Relaxed surfaces of KTlLa2Th2Ti2O12 (Pmma)

Miller indices refer to the conventional cell with roughly a = 5.6 Å, b = 5.6 Å, c = 19.9 Å. A slab's termination, or an adsorbate's site, needn't be the most stable one. Unless it was free, the lattice is the bulk crystal's, which may come from another functional.

A (001) slab (2 K, 4 La, 24 O, 4 Th, 4 Ti and 2 Tl atoms), relaxed in r2SCAN:
40
Lattice="5.5746 0 0 0 5.5749 0 0 0 32.4045" pbc="T T F"
Tl 2.787 1.394 7.795
K 0 4.181 7.932
O 0 1.394 8.12
O 2.787 4.181 8.121
Ti 0 1.394 9.831
Ti 2.787 4.181 9.831
O 1.393 -0.001 10.285
O 4.182 -0.001 10.285
O 1.393 2.788 10.285
O 4.182 2.788 10.285
La 2.787 1.394 12.087
La 0 4.181 12.09
O 1.394 0 13.396
O 4.181 0 13.396
O 1.394 2.787 13.396
O 4.181 2.787 13.396
Th 0 1.394 14.798
Th 2.787 4.181 14.798
O 1.394 0 16.202
O 4.181 0 16.202
O 1.394 2.787 16.202
O 4.181 2.787 16.202
Th 2.787 1.394 17.607
Th 0 4.181 17.607
O 1.394 0 19.009
O 4.181 0 19.009
O 1.394 2.788 19.009
O 4.181 2.788 19.009
La 0 1.394 20.314
La 2.787 4.181 20.318
O 1.393 0.001 22.119
O 4.182 0.001 22.119
O 1.393 2.787 22.119
O 4.182 2.787 22.119
Ti 2.787 1.394 22.574
Ti 0 4.181 22.573
O 2.787 1.394 24.284
O 0 4.181 24.284
K 0 1.394 24.473
Tl 2.787 4.181 24.61
